Relaxed crystal structures

MgNb (R-3m), relaxed in r2SCAN:
{"group": "R-3m", "cell": {"a": 2.918, "c": 15.595}, "sites": [["Mg", "3a", 0, 0, 0], ["Nb", "3b", 0, 0, 0.5]]}

MgNb (Pm-3m), relaxed in r2SCAN:
{"group": "Pm-3m", "cell": {"a": 3.349}, "sites": [["Mg", "1a", 0, 0, 0], ["Nb", "1b", 0.5, 0.5, 0.5]]}

MgNb (P4/nmm), relaxed in r2SCAN:
{"group": "P4/nmm", "origin": 2, "cell": {"a": 3.374, "c": 21.2}, "sites": [["Nb", "2c", 0.25, 0.25, 0.0401], ["Nb", "2c", 0.75, 0.75, 0.1154], ["Nb", "2c", 0.25, 0.25, 0.1834], ["Mg", "2c", 0.75, 0.75, 0.2685], ["Mg", "2c", 0.25, 0.25, 0.3579], ["Mg", "2c", 0.75, 0.75, 0.4526]]}

MgNb (Cmme), relaxed in r2SCAN:
{"group": "Cmme", "cell": {"a": 3.39, "b": 4.881, "c": 28.659}, "sites": [["Nb", "4g", 0, 0.25, 0.0385], ["Nb", "4g", 0, 0.75, 0.1163], ["Nb", "4g", 0, 0.25, 0.1912], ["Mg", "4g", 0, 0.75, 0.2766], ["Mg", "4g", 0, 0.25, 0.3666], ["Mg", "4g", 0, 0.75, 0.4556]]}

MgNb (P4/nmm), relaxed in r2SCAN:
{"group": "P4/nmm", "origin": 2, "cell": {"a": 3.306, "c": 149.228}, "sites": [["Nb", "2c", 0.25, 0.25, 0.0055], ["Nb", "2c", 0.75, 0.75, 0.0166], ["Nb", "2c", 0.25, 0.25, 0.0276], ["Nb", "2c", 0.75, 0.75, 0.0387], ["Nb", "2c", 0.25, 0.25, 0.0497], ["Nb", "2c", 0.75, 0.75, 0.0608], ["Nb", "2c", 0.25, 0.25, 0.0719], ["Nb", "2c", 0.75, 0.75, 0.0829], ["Nb", "2c", 0.25, 0.25, 0.094], ["Nb", "2c", 0.75, 0.75, 0.105], ["Nb", "2c", 0.25, 0.25, 0.116], ["Nb", "2c", 0.75, 0.75, 0.1271], ["Nb", "2c", 0.25, 0.25, 0.1382], ["Nb", "2c", 0.75, 0.75, 0.1492], ["Nb", "2c", 0.25, 0.25, 0.1603], ["Nb", "2c", 0.75, 0.75, 0.1715], ["Nb", "2c", 0.25, 0.25, 0.1823], ["Nb", "2c", 0.75, 0.75, 0.1937], ["Nb", "2c", 0.25, 0.25, 0.2046], ["Nb", "2c", 0.75, 0.75, 0.2145], ["Mg", "2c", 0.25, 0.25, 0.227], ["Mg", "2c", 0.75, 0.75, 0.2403], ["Mg", "2c", 0.25, 0.25, 0.2543], ["Mg", "2c", 0.75, 0.75, 0.2683], ["Mg", "2c", 0.25, 0.25, 0.2824], ["Mg", "2c", 0.75, 0.75, 0.2965], ["Mg", "2c", 0.25, 0.25, 0.3105], ["Mg", "2c", 0.75, 0.75, 0.3246], ["Mg", "2c", 0.25, 0.25, 0.3386], ["Mg", "2c", 0.75, 0.75, 0.3526], ["Mg", "2c", 0.25, 0.25, 0.3667], ["Mg", "2c", 0.75, 0.75, 0.3807], ["Mg", "2c", 0.25, 0.25, 0.3947], ["Mg", "2c", 0.75, 0.75, 0.4088], ["Mg", "2c", 0.25, 0.25, 0.4228], ["Mg", "2c", 0.75, 0.75, 0.4368], ["Mg", "2c", 0.25, 0.25, 0.4509], ["Mg", "2c", 0.75, 0.75, 0.4649], ["Mg", "2c", 0.25, 0.25, 0.479], ["Mg", "2c", 0.75, 0.75, 0.493]]}

MgNb (P21/m), relaxed in r2SCAN:
{"group": "P2_1/m", "cell": {"a": 7.427, "b": 3.268, "c": 64.101, "beta": 88.13}, "sites": [["Nb", "2e", 0.1484, 0.25, 0.0058], ["Nb", "2e", 0.4455, 0.75, 0.0174], ["Nb", "2e", 0.7419, 0.25, 0.0289], ["Nb", "2e", 0.0382, 0.75, 0.0404], ["Nb", "2e", 0.3352, 0.25, 0.0519], ["Nb", "2e", 0.632, 0.75, 0.0637], ["Nb", "2e", 0.9292, 0.25, 0.0751], ["Nb", "2e", 0.2255, 0.75, 0.0866], ["Nb", "2e", 0.5239, 0.25, 0.0983], ["Nb", "2e", 0.82, 0.75, 0.1097], ["Nb", "2e", 0.1165, 0.25, 0.1214], ["Nb", "2e", 0.4166, 0.75, 0.1325], ["Nb", "2e", 0.7142, 0.25, 0.1451], ["Nb", "2e", 0.0138, 0.75, 0.1555], ["Nb", "2e", 0.3086, 0.25, 0.1667], ["Nb", "2e", 0.6038, 0.75, 0.1795], ["Nb", "2e", 0.91, 0.25, 0.19], ["Nb", "2e", 0.1852, 0.75, 0.2021], ["Nb", "2e", 0.4634, 0.25, 0.2107], ["Mg", "2e", 0.7849, 0.75, 0.2272], ["Mg", "2e", 0.1221, 0.25, 0.2432], ["Mg", "2e", 0.5291, 0.25, 0.2571], ["Mg", "2e", 0.8508, 0.75, 0.2758], ["Mg", "2e", 0.2527, 0.75, 0.285], ["Mg", "2e", 0.5701, 0.25, 0.3052], ["Mg", "2e", 0.9826, 0.25, 0.3148], ["Mg", "2e", 0.2957, 0.75, 0.3345], ["Mg", "2e", 0.7086, 0.75, 0.3439], ["Mg", "2e", 0.0212, 0.25, 0.3639], ["Mg", "2e", 0.4356, 0.25, 0.3731], ["Mg", "2e", 0.748, 0.75, 0.3932], ["Mg", "2e", 0.1622, 0.75, 0.4023], ["Mg", "2e", 0.4746, 0.25, 0.4224], ["Mg", "2e", 0.8894, 0.25, 0.4315], ["Mg", "2e", 0.2017, 0.75, 0.4516], ["Mg", "2e", 0.6166, 0.75, 0.4608], ["Mg", "2e", 0.9289, 0.25, 0.4808], ["Mg", "2e", 0.3438, 0.25, 0.4899]]}

MgNb (C2/m), relaxed in r2SCAN:
{"group": "C2/m", "cell": {"a": 4.933, "b": 3.362, "c": 57.504, "beta": 89.83}, "sites": [["Nb", "4i", 0.2493, 0, 0.0191], ["Nb", "4i", 0.7481, 0, 0.0577], ["Nb", "4i", 0.2468, 0, 0.096], ["Nb", "4i", 0.7456, 0, 0.1344], ["Nb", "4i", 0.2443, 0, 0.1731], ["Nb", "4i", 0.7434, 0, 0.2102], ["Mg", "4i", 0.2401, 0, 0.2529], ["Mg", "4i", 0.7794, 0, 0.2981], ["Mg", "4i", 0.2316, 0, 0.3427], ["Mg", "4i", 0.782, 0, 0.3875], ["Mg", "4i", 0.2291, 0, 0.4325], ["Mg", "4i", 0.7771, 0, 0.4775]]}

MgNb (P-1), relaxed in r2SCAN:
{"group": "P-1", "cell": {"a": 3.324, "b": 5.563, "c": 55.186, "alpha": 89.26, "beta": 89.77, "gamma": 72.72}, "sites": [["Mg", "2i", 0.0417, 0.4038, 0.1295], ["Mg", "2i", 0.0788, 0.3459, 0.9648], ["Mg", "2i", 0.1664, 0.1441, 0.2228], ["Mg", "2i", 0.1162, 0.288, 0.8], ["Mg", "2i", 0.202, 0.0901, 0.0589], ["Mg", "2i", 0.2378, 0.035, 0.8941], ["Mg", "2i", 0.2542, 1.0203, 0.733], ["Mg", "2i", 0.3217, 0.8414, 0.1531], ["Mg", "2i", 0.3595, 0.7823, 0.9882], ["Mg", "2i", 0.3979, 0.7219, 0.8236], ["Mg", "2i", 0.4559, 0.5623, 0.2461], ["Mg", "2i", 0.4819, 0.5279, 0.0823], ["Nb", "2i", 0.0422, 0.3844, 0.289], ["Nb", "2i", 0.0461, 0.3883, 0.4721], ["Nb", "2i", 0.0422, 0.457, 0.6573], ["Nb", "2i", 0.1439, 0.1684, 0.4165], ["Nb", "2i", 0.1543, 0.2376, 0.602], ["Nb", "2i", 0.2502, 0.955, 0.3609], ["Nb", "2i", 0.2572, 0.0155, 0.5462], ["Nb", "2i", 0.3606, 0.7445, 0.3059], ["Nb", "2i", 0.3491, 0.7951, 0.4907], ["Nb", "2i", 0.3431, 0.852, 0.6769], ["Nb", "2i", 0.4411, 0.579, 0.4353], ["Nb", "2i", 0.4533, 0.64, 0.62]]}

MgNb (C2/m), no spin, relaxed in r2SCAN:
{"group": "C2/m", "cell": {"a": 10.586, "b": 3.3, "c": 93.089, "beta": 91.19}, "sites": [["Mg", "4i", 0.3617, 0, 0.007], ["Mg", "4i", 0.0849, 0, 0.0211], ["Mg", "4i", 0.8082, 0, 0.0351], ["Mg", "4i", 0.5313, 0, 0.0491], ["Mg", "4i", 0.2543, 0, 0.0631], ["Mg", "4i", 0.9774, 0, 0.0771], ["Mg", "4i", 0.7003, 0, 0.0912], ["Mg", "4i", 0.4236, 0, 0.1052], ["Mg", "4i", 0.1469, 0, 0.1193], ["Mg", "4i", 0.8704, 0, 0.1333], ["Mg", "4i", 0.5942, 0, 0.1474], ["Mg", "4i", 0.3185, 0, 0.1614], ["Mg", "4i", 0.0427, 0, 0.1755], ["Mg", "4i", 0.7674, 0, 0.1896], ["Mg", "4i", 0.4915, 0, 0.2037], ["Mg", "4i", 0.2151, 0, 0.2175], ["Mg", "4i", 0.9373, 0, 0.2316], ["Mg", "4i", 0.6584, 0, 0.2452], ["Mg", "4i", 0.3728, 0, 0.2592], ["Mg", "4i", 0.0863, 0, 0.2717], ["Nb", "4i", 0.7932, 0, 0.2848], ["Nb", "4i", 0.4763, 0, 0.295], ["Nb", "4i", 0.1803, 0, 0.3052], ["Nb", "4i", 0.8803, 0, 0.3169], ["Nb", "4i", 0.5883, 0, 0.3278], ["Nb", "4i", 0.2936, 0, 0.3392], ["Nb", "4i", 0.9967, 0, 0.35], ["Nb", "4i", 0.7012, 0, 0.3611], ["Nb", "4i", 0.4074, 0, 0.3723], ["Nb", "4i", 0.1115, 0, 0.3834], ["Nb", "4i", 0.8146, 0, 0.3945], ["Nb", "4i", 0.5183, 0, 0.4056], ["Nb", "4i", 0.2228, 0, 0.4167], ["Nb", "4i", 0.9268, 0, 0.4278], ["Nb", "4i", 0.6298, 0, 0.4389], ["Nb", "4i", 0.3331, 0, 0.45], ["Nb", "4i", 0.0372, 0, 0.4611], ["Nb", "4i", 0.7409, 0, 0.4722], ["Nb", "4i", 0.4443, 0, 0.4833], ["Nb", "4i", 0.148, 0, 0.4944]]}
